Relaxed point defects in BiPb31Te32 (Pm-3m)

Each is one defect in a periodic cell, named by the atoms that it adds and removes. Nearby atoms may have rearranged, and its site needn't be the most stable one. Unless it was free, the lattice is the bulk crystal's, which may come from another functional.

One interstitial H atom (BiHPb31Te32), relaxed in r2SCAN+rVV10 with the lattice free:
65
Lattice="12.9795 0.0383 0.0292 0.0384 12.9971 0.0384 0.0292 0.0384 12.9795" pbc="T T T"
Pb 6.654 6.501 0.042
Te 9.829 6.472 0.04
Pb 3.011 3.499 0.207
Pb 0.33 6.209 0.325
H 1.403 4.747 1.398
Pb 0.212 3.499 3.006
Te 12.977 0.154 3.135
Te 6.488 0.041 3.23
Te 9.803 3.315 3.206
Pb 3.282 0.036 3.276
Pb 9.745 0.088 3.252
Pb 6.6 3.308 3.253
Pb 3.276 6.532 3.271
Te 6.477 6.545 3.265
Pb 9.754 6.573 3.301
Te 3.264 9.768 3.258
Pb 6.529 9.792 3.281
Te 9.748 9.819 3.273
Pb 13.011 9.894 3.315
Te 3.365 3.233 3.36
Te 12.93 6.725 3.435
Te 12.996 3.309 6.36
Pb 0.019 0.023 6.494
Te 3.235 0.041 6.483
Pb 6.509 0.052 6.503
Te 9.739 0.054 6.469
Te 6.503 3.294 6.498
Pb 9.76 3.316 6.466
Te 3.27 6.545 6.471
Pb 6.543 6.537 6.538
Te 9.756 6.554 6.527
Pb 3.286 9.792 6.523
Te 6.518 9.8 6.513
Pb 9.774 9.792 6.53
Te 13.007 9.83 6.542
Pb 3.258 3.308 6.595
Pb 0.048 6.501 6.649
Pb 12.967 3.296 9.622
Pb 3.257 0.088 9.74
Te 6.474 0.054 9.733
Pb 9.729 0.058 9.724
Te 9.699 3.29 9.693
Pb 3.307 6.573 9.749
Te 3.278 9.819 9.743
Te 3.211 3.315 9.798
Pb 6.471 3.316 9.755
Te 0.045 6.472 9.824
Pb 9.809 6.543 9.804
Te 6.533 6.554 9.751
Pb 13.027 9.748 9.8
Pb 6.535 9.792 9.769
Te 9.769 9.791 9.764
Te 13.004 13.005 9.774
Te 12.766 2.992 12.761
Te 3.44 6.725 12.925
Pb 6.528 0.062 12.993
Te 3.14 0.154 12.972
Te 6.365 3.31 12.991
Pb 9.627 3.296 12.962
Te 0.058 9.748 13.003
Pb 9.805 9.748 13.022
Te 6.547 9.83 13.002
Pb 3.321 9.894 13.006
Bi 0.069 12.921 13.014
Te 9.779 13.005 12.999
